Relaxed structures: monolayer PtSe2 on CoSi2(111)

The learned potential PET-MAD placed the sheet on the contact. DFT then relaxed the sheet and the contact's outer planes.

The sheet on a slab of the contact (Co3PtSe2Si6), relaxed in r2SCAN+rVV10:
12
Lattice="3.6844 0 0 -1.8422 3.1908 0 0 0 26.8208" pbc="T T F"
Si 0 2.127 6.938
Co 0 0 7.667
Si 1.842 1.064 8.492
Si 0 0 9.965
Co 1.842 1.064 10.804
Si 0 2.127 11.626
Si 1.843 1.064 13.124
Co 0.001 2.128 13.898
Si 0.001 0.001 14.643
Se 0.008 0.005 17.143
Pt 0.008 2.133 18.475
Se 1.851 1.069 19.812

The sheet on a slab of the contact (Co4PtSe2Si8), relaxed in r2SCAN+rVV10:
15
Lattice="3.6844 0 0 -1.8422 3.1908 0 0 0 29.9291" pbc="T T F"
Si 1.842 1.064 6.954
Co 0 2.127 7.671
Si 0 0 8.498
Si 0 2.127 9.964
Co 0 0 10.802
Si 1.842 1.064 11.607
Si 0 0 13.103
Co 1.842 1.064 13.906
Si 0 2.127 14.715
Si 1.842 1.063 16.22
Co 0 2.127 16.987
Si 0 0 17.734
Se 0.007 0.004 20.25
Pt 0.007 2.131 21.582
Se 1.849 1.068 22.919
